Relaxed structures from a DFT study of Cu on Al's site paired with one Al vacancy in Cu3Al (Pmmn)

They can include metastable forms and reference structures, such as a clean host or a free molecule. Learned potentials proposed many of the starting structures, and made any amorphous part.

A periodic cell (Al30Cu97), relaxed in r2SCAN:
127
Lattice="8.3747 0 8.9542 8.3747 0 -8.9542 8.3747 10.2772 0" pbc="T T T"
Al 14.652 7.723 -7.456
Cu 10.445 2.569 -7.434
Cu 8.374 0.05 -5.988
Cu 12.549 2.568 -5.974
Al 12.561 5.131 -5.982
Cu 12.557 7.707 -5.97
Cu 16.748 7.735 -5.982
Cu 6.296 1.28 -5.214
Cu 10.443 1.291 -5.237
Cu 10.458 3.837 -5.226
Cu 14.658 3.862 -5.211
Cu 10.461 6.41 -5.206
Cu 14.659 6.429 -5.216
Cu 14.665 9.013 -5.219
Cu 18.825 9.018 -5.22
Cu 8.374 1.289 -3.782
Cu 8.374 3.83 -3.76
Cu 12.557 6.423 -3.752
Cu 16.749 6.446 -3.756
Cu 16.747 9.017 -3.773
Cu 12.564 1.292 -3.747
Cu 12.563 3.848 -3.747
Cu 12.558 8.99 -3.748
Cu 6.285 0.002 -3.001
Cu 10.459 0.008 -3.011
Al 6.285 2.564 -2.985
Al 10.462 2.565 -2.991
Al 14.655 2.572 -2.973
Cu 10.462 5.128 -2.999
Cu 14.658 5.143 -2.989
Al 10.467 7.703 -2.97
Al 14.654 7.713 -2.981
Al 18.843 7.716 -2.979
Al 4.183 0.003 -1.501
Al 12.561 0 -1.508
Cu 4.185 2.568 -1.482
Cu 8.374 2.567 -1.494
Cu 12.56 2.57 -1.491
Cu 16.753 2.568 -1.475
Al 8.375 5.143 -1.502
Al 12.561 5.139 -1.504
Al 16.751 5.142 -1.514
Cu 8.374 7.715 -1.484
Cu 12.561 7.708 -1.491
Cu 16.751 7.712 -1.502
Cu 20.935 7.707 -1.492
Al 16.748 10.276 -1.502
Cu 2.089 1.299 -0.709
Cu 6.282 1.278 -0.742
Cu 10.463 1.278 -0.746
Cu 14.657 1.284 -0.725
Cu 18.842 3.845 -0.717
Cu 6.286 3.858 -0.738
Cu 10.463 3.857 -0.741
Cu 14.657 3.854 -0.725
Cu 6.279 6.42 -0.73
Cu 10.471 6.422 -0.729
Cu 14.662 6.415 -0.73
Cu 18.838 6.413 -0.728
Cu 10.465 9.007 -0.727
Cu 14.655 8.996 -0.738
Cu 18.844 8.998 -0.738
Cu 23.034 9.003 -0.729
Cu 4.179 1.295 0.74
Cu 8.376 1.288 0.734
Cu 12.559 1.292 0.732
Cu 4.18 3.843 0.737
Cu 12.561 3.844 0.733
Cu 16.763 3.838 0.721
Cu 8.377 3.856 0.736
Cu 8.376 6.44 0.722
Cu 12.571 6.422 0.732
Cu 16.752 6.412 0.737
Cu 20.93 6.423 0.735
Cu 12.562 8.993 0.734
Cu 16.749 8.974 0.726
Cu 20.938 8.994 0.731
Cu 16.76 1.3 0.757
Cu 8.379 9.017 0.757
Cu 2.083 0.031 1.506
Cu 14.673 0.022 1.506
Al 6.285 2.571 1.501
Al 10.47 2.57 1.5
Al 14.69 2.564 1.542
Cu 6.284 5.143 1.488
Cu 10.465 5.145 1.488
Cu 14.67 5.11 1.504
Cu 18.834 5.105 1.504
Al 10.472 7.726 1.5
Al 14.656 7.697 1.499
Al 18.844 7.695 1.499
Cu 14.661 10.275 1.484
Cu 18.835 10.272 1.485
Al 4.189 0.009 2.972
Cu 8.378 2.571 2.988
Cu 12.564 2.569 2.99
Al 16.749 5.05 2.967
Al 12.557 5.143 2.973
Al 8.376 5.154 2.973
Cu 12.56 7.716 2.984
Cu 16.75 7.684 2.977
Al 16.75 10.268 2.974
Al 20.928 10.275 2.971
Cu 6.285 1.282 3.74
Cu 10.465 1.279 3.743
Cu 10.467 3.867 3.743
Cu 10.463 6.435 3.74
Cu 14.658 6.409 3.744
Cu 14.662 8.99 3.739
Cu 18.835 8.989 3.742
Cu 14.653 3.849 3.755
Cu 8.374 1.29 5.216
Cu 12.555 1.289 5.214
Cu 12.553 3.849 5.217
Cu 8.375 3.854 5.209
Cu 12.562 6.425 5.206
Cu 16.747 6.412 5.195
Cu 12.559 8.992 5.201
Cu 16.75 8.977 5.208
Cu 10.462 0 5.97
Al 10.466 2.572 5.978
Cu 10.463 5.145 5.969
Cu 14.659 5.133 5.967
Al 14.655 7.703 5.979
Cu 14.659 10.275 5.964
Al 8.375 0.002 7.455
Al 12.559 5.136 7.455

A periodic cell (Al30Cu97), relaxed in r2SCAN:
127
Lattice="8.3747 0 8.9542 8.3747 0 -8.9542 8.3747 10.2772 0" pbc="T T T"
Al 14.653 7.71 -7.452
Al 10.476 2.549 -7.448
Cu 8.379 0 -5.987
Cu 8.372 2.549 -5.974
Cu 12.562 2.504 -5.975
Al 12.562 5.116 -5.987
Cu 12.558 7.703 -5.965
Cu 16.746 7.729 -5.974
Cu 6.287 1.276 -5.217
Cu 10.479 1.257 -5.225
Cu 10.471 3.835 -5.215
Cu 14.652 3.847 -5.211
Cu 10.471 6.403 -5.205
Cu 14.652 6.415 -5.209
Cu 14.662 9.002 -5.217
Cu 18.854 9.021 -5.225
Cu 8.373 1.273 -3.758
Cu 12.561 1.263 -3.769
Cu 8.376 3.837 -3.751
Cu 12.562 3.828 -3.761
Cu 12.562 6.411 -3.752
Cu 16.751 6.441 -3.751
Cu 16.748 9.005 -3.758
Cu 12.56 8.983 -3.742
Cu 6.28 0 -2.999
Cu 10.474 0 -3.014
Al 6.279 2.572 -2.979
Al 10.472 2.556 -2.986
Al 14.651 2.562 -2.98
Cu 10.467 5.127 -2.988
Cu 14.656 5.135 -2.987
Al 10.47 7.699 -2.975
Al 14.653 7.706 -2.979
Al 18.847 7.722 -2.986
Al 4.187 0 -1.496
Al 8.372 0 -1.5
Al 12.565 0 -1.506
Cu 4.186 2.573 -1.491
Cu 8.373 2.565 -1.494
Cu 12.562 2.569 -1.483
Cu 16.75 2.567 -1.482
Al 8.374 5.136 -1.506
Al 12.561 5.133 -1.512
Al 16.749 5.142 -1.506
Cu 8.376 7.711 -1.482
Cu 12.561 7.705 -1.491
Cu 16.748 7.713 -1.494
Cu 20.937 7.709 -1.483
Cu 2.096 1.277 -0.728
Cu 6.276 1.278 -0.732
Cu 10.471 1.278 -0.744
Cu 14.653 1.278 -0.737
Cu 6.278 3.857 -0.729
Cu 10.466 3.856 -0.733
Cu 14.656 3.856 -0.73
Cu 18.846 3.857 -0.726
Cu 6.282 6.422 -0.73
Cu 10.471 6.421 -0.726
Cu 14.653 6.421 -0.729
Cu 18.84 6.422 -0.733
Cu 10.471 9.001 -0.728
Cu 14.651 9 -0.732
Cu 18.846 8.999 -0.744
Cu 23.028 9 -0.737
Cu 8.378 1.291 0.733
Cu 12.558 1.291 0.737
Cu 16.746 1.285 0.747
Cu 4.188 3.848 0.727
Cu 8.372 3.846 0.735
Cu 12.561 3.858 0.736
Cu 16.751 3.852 0.729
Cu 8.376 6.426 0.729
Cu 12.563 6.43 0.727
Cu 16.746 6.431 0.735
Cu 20.935 6.419 0.736
Cu 8.372 8.993 0.747
Cu 16.753 8.986 0.733
Cu 20.933 8.987 0.737
Cu 4.188 1.277 0.754
Cu 12.562 9.001 0.754
Cu 2.112 0 1.512
Cu 6.254 0 1.503
Cu 10.464 0 1.485
Cu 14.66 0 1.496
Al 6.273 2.555 1.507
Al 10.469 2.578 1.501
Al 14.653 2.567 1.502
Cu 6.283 5.134 1.495
Cu 10.465 5.149 1.497
Cu 14.658 5.144 1.495
Cu 18.84 5.129 1.497
Al 10.476 7.729 1.506
Al 14.648 7.723 1.507
Al 18.843 7.7 1.501
Al 8.37 0 2.974
Al 12.554 0 2.979
Cu 8.379 2.573 2.986
Cu 12.558 2.575 2.989
Al 8.374 5.15 2.978
Al 16.749 5.128 2.978
Al 12.562 5.162 2.968
Cu 16.754 7.704 2.986
Cu 12.562 7.774 2.98
Cu 6.261 1.268 3.736
Cu 10.463 1.284 3.742
Cu 10.471 3.874 3.749
Cu 14.652 3.863 3.745
Cu 10.471 6.443 3.739
Cu 14.652 6.431 3.743
Cu 14.635 9.01 3.736
Cu 18.838 8.993 3.742
Cu 8.377 1.29 5.214
Cu 12.56 1.295 5.212
Cu 8.372 3.851 5.207
Cu 12.562 3.867 5.202
Cu 12.562 6.45 5.193
Cu 16.746 6.427 5.208
Cu 12.561 9.015 5.185
Cu 16.751 8.987 5.215
Cu 6.271 0 5.946
Cu 10.471 0 5.964
Al 10.47 2.579 5.979
Cu 14.657 5.143 5.968
Cu 10.467 5.151 5.966
Al 14.651 7.716 5.974
Al 12.561 5.145 7.442
Al 8.373 0 7.454

A periodic cell (Al30Cu97), relaxed in r2SCAN:
127
Lattice="8.3747 0 8.9542 8.3747 0 -8.9542 8.3747 10.2772 0" pbc="T T T"
Al 10.467 2.561 -7.441
Al 14.657 7.715 -7.442
Cu 8.374 0.012 -5.975
Cu 12.57 2.567 -5.967
Al 12.554 5.136 -5.977
Cu 12.561 7.713 -5.968
Cu 16.749 7.741 -5.963
Cu 8.374 2.533 -5.93
Cu 6.311 1.283 -5.186
Cu 10.447 1.26 -5.209
Cu 10.455 3.831 -5.201
Cu 14.658 3.865 -5.215
Cu 10.466 6.408 -5.209
Cu 14.653 6.43 -5.211
Cu 14.667 9.023 -5.209
Cu 18.832 9.01 -5.216
Cu 16.748 6.436 -3.757
Cu 16.75 9.046 -3.765
Cu 12.556 1.287 -3.745
Cu 8.364 3.815 -3.736
Cu 12.564 3.85 -3.742
Cu 12.563 6.432 -3.748
Cu 12.56 8.995 -3.749
Cu 6.298 0.026 -2.998
Al 10.437 2.538 -2.994
Cu 6.301 2.557 -2.972
Al 14.653 2.571 -2.976
Cu 10.466 5.125 -2.99
Cu 14.659 5.149 -2.989
Al 10.467 7.701 -2.977
Al 14.662 7.732 -2.99
Al 18.84 7.714 -2.992
Cu 18.842 10.272 -3.006
Al 4.187 0.009 -1.506
Al 8.377 0.04 -1.546
Al 12.569 0.001 -1.503
Cu 4.192 2.569 -1.496
Cu 8.365 2.58 -1.492
Cu 12.565 2.573 -1.491
Cu 16.746 2.567 -1.479
Al 8.373 5.134 -1.513
Al 12.564 5.14 -1.505
Al 16.749 5.151 -1.514
Cu 8.374 7.703 -1.494
Cu 12.567 7.716 -1.5
Cu 16.752 7.726 -1.513
Cu 20.932 7.711 -1.498
Cu 6.288 1.283 -0.766
Cu 10.459 1.28 -0.763
Cu 6.284 3.854 -0.751
Cu 2.089 1.28 -0.73
Cu 14.662 1.279 -0.726
Cu 10.468 3.856 -0.74
Cu 14.66 3.864 -0.73
Cu 18.837 3.86 -0.729
Cu 6.278 6.423 -0.724
Cu 10.47 6.418 -0.734
Cu 14.661 6.427 -0.739
Cu 18.839 6.422 -0.738
Cu 10.464 8.996 -0.732
Cu 14.664 8.999 -0.739
Cu 18.84 9.001 -0.745
Cu 23.034 8.996 -0.728
Cu 4.192 1.29 0.732
Cu 8.373 1.29 0.724
Cu 12.558 1.292 0.732
Cu 4.189 3.848 0.73
Cu 12.566 3.848 0.736
Cu 8.373 3.856 0.743
Cu 16.749 3.859 0.726
Cu 8.373 6.426 0.721
Cu 12.568 6.428 0.731
Cu 16.748 6.432 0.727
Cu 20.933 6.427 0.731
Cu 8.373 8.987 0.741
Cu 12.566 8.988 0.725
Cu 16.749 8.995 0.716
Cu 20.938 8.988 0.732
Cu 16.752 1.289 0.761
Cu 2.087 -0.001 1.497
Cu 6.288 0.002 1.474
Cu 10.461 0.001 1.475
Cu 14.666 0.006 1.507
Al 6.285 2.568 1.49
Al 10.464 2.568 1.493
Al 14.662 2.563 1.513
Cu 6.277 5.137 1.486
Cu 10.47 5.137 1.49
Cu 14.661 5.133 1.497
Cu 18.837 5.135 1.496
Al 10.467 7.711 1.503
Al 14.658 7.706 1.503
Al 18.841 7.708 1.498
Al 12.559 0.004 2.973
Cu 8.373 2.572 2.988
Cu 12.562 2.566 2.993
Al 12.569 5.132 2.978
Al 16.747 5.112 2.986
Al 8.374 5.162 2.973
Cu 12.564 7.707 2.984
Cu 16.749 7.696 2.979
Al 12.57 10.272 2.97
Al 16.748 10.273 2.97
Cu 6.282 1.277 3.74
Cu 10.467 1.28 3.74
Cu 10.465 3.861 3.742
Cu 10.471 6.423 3.74
Cu 14.658 6.404 3.749
Cu 14.662 8.989 3.742
Cu 18.838 8.994 3.74
Cu 14.665 3.823 3.764
Cu 8.372 1.289 5.214
Cu 12.578 1.295 5.212
Cu 12.571 3.839 5.211
Cu 8.371 3.852 5.209
Cu 12.567 6.418 5.207
Cu 16.749 6.427 5.203
Cu 12.571 8.981 5.202
Cu 16.748 8.986 5.21
Cu 10.466 0.001 5.965
Al 10.464 2.57 5.979
Cu 10.465 5.141 5.964
Cu 14.662 5.107 5.967
Al 14.658 7.69 5.983
Cu 14.656 10.274 5.967
Al 12.563 5.132 7.448
Al 16.748 10.275 7.458

A periodic cell (Al30Cu97), relaxed in r2SCAN:
127
Lattice="8.3747 0 8.9542 8.3747 0 -8.9542 8.3747 10.2772 0" pbc="T T T"
Al 14.657 7.718 -7.459
Cu 10.453 2.561 -7.448
Cu 8.372 0.013 -6.005
Cu 8.384 2.541 -5.994
Cu 12.557 2.565 -5.973
Al 12.557 5.132 -5.984
Cu 12.561 7.712 -5.973
Cu 16.745 7.734 -5.984
Cu 6.295 1.272 -5.238
Cu 10.457 1.276 -5.241
Cu 10.46 3.839 -5.236
Cu 14.658 3.864 -5.209
Cu 10.467 6.416 -5.203
Cu 14.655 6.424 -5.215
Cu 14.665 9.008 -5.222
Cu 18.822 9.011 -5.221
Cu 8.376 1.272 -3.778
Cu 12.557 3.85 -3.751
Cu 16.749 6.441 -3.754
Cu 16.747 9.004 -3.757
Cu 12.563 1.29 -3.743
Cu 8.375 3.84 -3.747
Cu 12.56 6.427 -3.747
Cu 12.558 8.989 -3.747
Cu 6.285 0.001 -3.004
Cu 10.463 0.003 -3.004
Al 6.284 2.561 -2.986
Al 10.465 2.561 -2.989
Al 14.654 2.575 -2.971
Cu 10.469 5.129 -2.998
Cu 14.659 5.141 -2.983
Al 10.465 7.708 -2.965
Al 14.653 7.714 -2.981
Al 18.841 7.714 -2.978
Al 4.184 0.006 -1.503
Cu 4.186 2.571 -1.483
Cu 8.376 2.563 -1.498
Cu 12.554 2.573 -1.492
Cu 16.749 2.559 -1.46
Al 8.375 5.145 -1.511
Al 12.566 5.139 -1.501
Al 16.751 5.129 -1.496
Cu 8.376 7.719 -1.476
Cu 12.556 7.715 -1.49
Cu 16.748 7.702 -1.494
Cu 20.939 7.71 -1.493
Al 16.749 10.275 -1.507
Al 20.934 10.274 -1.507
Cu 2.076 1.304 -0.704
Cu 6.279 1.279 -0.736
Cu 10.47 1.278 -0.738
Cu 14.659 1.279 -0.734
Cu 14.668 3.841 -0.722
Cu 18.836 3.836 -0.714
Cu 6.286 3.859 -0.738
Cu 10.466 3.862 -0.739
Cu 6.28 6.422 -0.733
Cu 10.469 6.426 -0.73
Cu 14.656 6.415 -0.734
Cu 18.841 6.413 -0.731
Cu 10.458 9.024 -0.72
Cu 14.657 8.997 -0.739
Cu 18.838 8.993 -0.736
Cu 23.039 9.011 -0.727
Cu 4.17 1.294 0.738
Cu 8.377 1.288 0.732
Cu 12.568 1.286 0.732
Cu 4.18 3.842 0.734
Cu 8.377 3.847 0.731
Cu 12.561 3.849 0.736
Cu 16.764 3.814 0.735
Cu 8.375 6.416 0.719
Cu 12.561 6.432 0.73
Cu 16.749 6.426 0.731
Cu 20.932 6.424 0.731
Cu 12.564 8.995 0.73
Cu 16.75 8.985 0.73
Cu 20.927 8.984 0.728
Cu 8.374 9.009 0.753
Cu 2.061 0.033 1.495
Cu 6.284 0.001 1.489
Cu 14.673 0.003 1.489
Al 14.688 2.536 1.486
Al 6.285 2.571 1.501
Al 10.471 2.571 1.502
Cu 6.283 5.141 1.488
Cu 10.465 5.148 1.491
Cu 14.66 5.124 1.488
Cu 18.838 5.112 1.491
Al 10.463 7.734 1.498
Al 14.657 7.701 1.5
Al 18.838 7.692 1.504
Cu 18.84 10.274 1.491
Al 4.186 0.008 2.97
Al 12.553 0.001 2.974
Cu 8.378 2.572 2.989
Cu 12.557 2.572 2.985
Al 12.561 5.141 2.972
Al 16.75 5.115 2.963
Al 8.374 5.155 2.969
Cu 12.557 7.717 2.979
Cu 16.749 7.698 2.985
Al 16.75 10.272 2.978
Cu 6.287 1.282 3.744
Cu 10.461 1.282 3.748
Cu 14.657 3.847 3.734
Cu 10.464 3.869 3.746
Cu 10.464 6.432 3.74
Cu 14.654 6.412 3.742
Cu 14.661 8.992 3.743
Cu 18.837 8.992 3.747
Cu 8.374 1.292 5.227
Cu 12.561 1.294 5.21
Cu 8.374 3.861 5.204
Cu 12.56 3.851 5.21
Cu 12.56 6.428 5.208
Cu 16.749 6.42 5.198
Cu 12.557 8.988 5.198
Cu 16.751 8.989 5.223
Cu 6.282 0 5.966
Cu 10.464 0.008 5.974
Al 10.464 2.576 5.985
Cu 10.463 5.142 5.972
Cu 14.656 5.132 5.963
Al 14.658 7.705 5.98
Al 8.375 0.021 7.499
Al 12.556 5.136 7.454

A periodic cell (Al30Cu97), relaxed in r2SCAN:
127
Lattice="8.3747 0 8.9542 8.3747 0 -8.9542 8.3747 10.2772 0" pbc="T T T"
Cu 10.463 2.555 -7.453
Al 14.7 7.753 -7.468
Cu 8.367 2.524 -6.012
Cu 12.549 2.565 -5.978
Al 12.557 5.132 -5.985
Cu 12.56 7.705 -5.973
Cu 16.749 7.719 -5.964
Cu 16.756 10.246 -5.999
Cu 6.284 1.277 -5.217
Cu 10.459 1.272 -5.228
Cu 10.459 3.841 -5.231
Cu 14.653 3.862 -5.208
Cu 10.462 6.416 -5.204
Cu 14.657 6.426 -5.219
Cu 14.667 9.01 -5.234
Cu 18.833 9.001 -5.223
Cu 8.375 1.272 -3.77
Cu 8.373 3.83 -3.761
Cu 12.557 6.427 -3.751
Cu 16.75 8.996 -3.759
Cu 12.559 1.293 -3.746
Cu 12.555 3.85 -3.747
Cu 16.75 6.427 -3.731
Cu 12.562 8.986 -3.748
Cu 6.29 0 -3.003
Cu 10.46 0.001 -3.006
Al 6.283 2.567 -2.976
Al 10.465 2.565 -2.986
Al 14.656 2.568 -2.968
Cu 10.457 5.137 -2.992
Cu 14.651 5.143 -2.987
Al 10.461 7.716 -2.961
Al 14.658 7.716 -2.989
Al 18.84 7.712 -2.979
Al 4.196 0.001 -1.506
Al 12.56 0.001 -1.507
Cu 16.756 2.539 -1.495
Cu 4.184 2.569 -1.482
Cu 8.374 2.574 -1.499
Cu 12.56 2.569 -1.489
Al 12.55 5.148 -1.503
Al 16.747 5.11 -1.495
Al 8.373 5.159 -1.503
Cu 8.375 7.745 -1.463
Cu 12.564 7.713 -1.495
Cu 16.75 7.7 -1.489
Cu 20.932 7.709 -1.489
Al 16.75 10.275 -1.507
Cu 2.104 1.276 -0.734
Cu 6.286 1.285 -0.738
Cu 10.462 1.284 -0.742
Cu 14.673 1.273 -0.721
Cu 18.845 3.836 -0.723
Cu 6.282 3.869 -0.731
Cu 10.459 3.87 -0.74
Cu 14.644 3.857 -0.731
Cu 14.655 6.417 -0.74
Cu 18.839 6.406 -0.732
Cu 6.293 6.45 -0.722
Cu 10.455 6.451 -0.722
Cu 10.438 9.029 -0.725
Cu 14.657 8.998 -0.739
Cu 18.844 8.994 -0.736
Cu 23.061 9.024 -0.727
Al 16.804 1.14 0.702
Cu 4.189 1.298 0.735
Cu 8.376 1.288 0.731
Cu 12.548 1.291 0.73
Cu 4.177 3.844 0.736
Cu 8.375 3.848 0.724
Cu 16.743 3.803 0.723
Cu 12.538 3.864 0.727
Cu 12.557 6.437 0.732
Cu 16.748 6.411 0.732
Cu 20.936 6.428 0.738
Cu 8.373 6.45 0.728
Cu 12.554 8.993 0.729
Cu 16.751 8.981 0.732
Cu 20.949 8.99 0.731
Cu 2.12 0.006 1.513
Cu 6.285 0.003 1.483
Cu 14.665 0.019 1.499
Al 6.285 2.579 1.503
Al 10.46 2.579 1.499
Al 14.599 2.594 1.515
Cu 14.653 5.14 1.488
Cu 18.834 5.111 1.491
Cu 6.286 5.153 1.488
Cu 10.456 5.159 1.489
Al 14.655 7.709 1.497
Al 18.845 7.695 1.498
Al 10.42 7.756 1.486
Cu 18.841 10.274 1.485
Al 4.208 0.005 2.982
Cu 8.376 2.578 2.982
Cu 12.543 2.567 2.995
Al 12.558 5.143 2.971
Al 16.745 5.104 2.955
Al 8.372 5.151 2.966
Cu 12.56 7.712 2.981
Cu 16.751 7.698 2.986
Al 16.75 10.275 2.974
Al 20.923 10.274 2.977
Cu 6.287 1.288 3.742
Cu 10.46 1.281 3.742
Cu 10.464 3.869 3.745
Cu 10.464 6.428 3.739
Cu 14.657 6.416 3.745
Cu 14.665 8.995 3.745
Cu 18.836 8.993 3.744
Cu 14.652 3.857 3.751
Cu 8.373 1.297 5.201
Cu 12.563 1.29 5.212
Cu 8.373 3.857 5.201
Cu 12.56 3.854 5.217
Cu 12.561 6.43 5.21
Cu 16.747 6.408 5.192
Cu 12.56 8.989 5.207
Cu 16.75 8.98 5.22
Cu 6.285 0.003 5.968
Cu 10.464 0.002 5.97
Al 10.465 2.567 5.973
Cu 10.468 5.14 5.973
Cu 14.66 5.143 5.976
Al 14.661 7.717 5.991
Cu 16.751 10.276 7.397
Al 12.567 5.142 7.461

A periodic cell (Al30Cu97), relaxed in r2SCAN:
127
Lattice="8.3747 0 8.9542 8.3747 0 -8.9542 8.3747 10.2772 0" pbc="T T T"
Cu 10.473 2.512 -7.454
Al 14.655 7.724 -7.451
Al 8.378 2.475 -6
Cu 12.539 2.551 -5.984
Al 12.564 5.131 -5.982
Cu 12.56 7.708 -5.973
Cu 16.757 7.728 -5.983
Cu 16.771 10.249 -5.994
Cu 6.272 1.265 -5.22
Cu 10.469 1.258 -5.224
Cu 10.458 3.847 -5.243
Cu 14.646 3.854 -5.211
Cu 10.474 6.423 -5.201
Cu 14.662 6.422 -5.216
Cu 14.659 8.995 -5.21
Cu 18.835 8.997 -5.194
Cu 8.374 1.251 -3.755
Cu 12.558 1.287 -3.751
Cu 8.378 3.846 -3.772
Cu 12.564 6.427 -3.752
Cu 16.749 8.988 -3.757
Cu 12.552 3.847 -3.749
Cu 16.753 6.426 -3.749
Cu 12.557 8.991 -3.749
Al 6.282 2.568 -2.982
Al 10.467 2.571 -2.976
Al 14.652 2.572 -2.977
Cu 10.463 5.139 -2.996
Cu 14.654 5.136 -2.985
Al 10.468 7.712 -2.978
Al 14.656 7.705 -2.977
Al 18.843 7.699 -2.964
Cu 14.655 10.275 -2.997
Cu 18.839 10.275 -2.999
Al 4.183 0.003 -1.497
Al 12.56 0.003 -1.503
Cu 4.183 2.568 -1.48
Cu 8.377 2.571 -1.511
Cu 12.56 2.575 -1.48
Cu 16.753 2.565 -1.468
Al 8.373 5.145 -1.511
Al 12.558 5.143 -1.504
Al 16.747 5.128 -1.497
Cu 8.376 7.725 -1.477
Cu 12.558 7.713 -1.496
Cu 16.751 7.698 -1.49
Cu 20.934 7.706 -1.493
Al 16.75 10.269 -1.494
Cu 2.095 1.281 -0.71
Cu 6.287 1.281 -0.743
Cu 10.466 1.284 -0.74
Cu 14.65 1.295 -0.724
Cu 14.655 3.844 -0.718
Cu 18.842 3.83 -0.707
Cu 6.281 3.86 -0.736
Cu 10.465 3.874 -0.733
Cu 6.283 6.428 -0.73
Cu 10.466 6.438 -0.722
Cu 14.65 6.416 -0.732
Cu 18.844 6.4 -0.727
Cu 10.467 9.018 -0.722
Cu 14.661 8.994 -0.742
Cu 18.842 8.993 -0.734
Cu 23.025 9.009 -0.732
Cu 4.173 1.288 0.73
Cu 8.372 1.295 0.729
Cu 12.565 1.294 0.737
Cu 16.762 1.277 0.73
Cu 4.175 3.836 0.739
Cu 8.376 3.857 0.727
Cu 12.563 3.852 0.738
Cu 8.378 6.436 0.725
Cu 12.557 6.436 0.728
Cu 16.75 6.415 0.729
Cu 20.932 6.421 0.731
Cu 8.38 9.012 0.746
Cu 12.562 8.995 0.714
Cu 16.748 8.982 0.733
Cu 20.934 8.989 0.73
Cu 16.754 3.825 0.754
Cu 6.277 0.002 1.48
Cu 10.462 0.005 1.481
Cu 14.666 0.015 1.498
Al 6.284 2.573 1.501
Al 10.463 2.582 1.5
Cu 14.646 2.56 1.499
Cu 6.282 5.142 1.488
Cu 14.655 5.123 1.489
Cu 18.844 5.119 1.497
Cu 10.465 5.162 1.495
Al 14.658 7.7 1.501
Al 18.84 7.697 1.5
Al 10.465 7.798 1.509
Al 4.157 0.002 2.927
Al 8.369 0.009 2.972
Al 12.553 0.003 2.966
Cu 8.375 2.577 2.989
Cu 12.569 2.572 2.981
Al 8.371 5.147 2.973
Al 12.563 5.145 2.969
Al 16.745 5.196 2.975
Cu 12.547 7.734 2.966
Cu 16.749 7.726 2.986
Cu 6.278 1.281 3.74
Cu 10.467 1.288 3.737
Cu 10.47 3.869 3.746
Cu 14.667 3.857 3.715
Cu 10.464 6.427 3.737
Cu 14.64 6.44 3.749
Cu 14.653 9.011 3.741
Cu 18.839 9.003 3.736
Cu 8.377 1.295 5.218
Cu 12.558 1.291 5.214
Cu 8.371 3.85 5.212
Cu 12.57 3.85 5.206
Cu 12.555 6.43 5.199
Cu 16.745 6.442 5.209
Cu 12.561 8.995 5.199
Cu 16.75 8.999 5.218
Cu 6.278 0.009 5.968
Cu 10.469 0.006 5.966
Al 10.471 2.572 5.973
Cu 10.469 5.13 5.977
Cu 14.659 5.138 5.954
Al 14.652 7.715 5.983
Al 8.377 0.007 7.459
Al 12.565 5.136 7.452
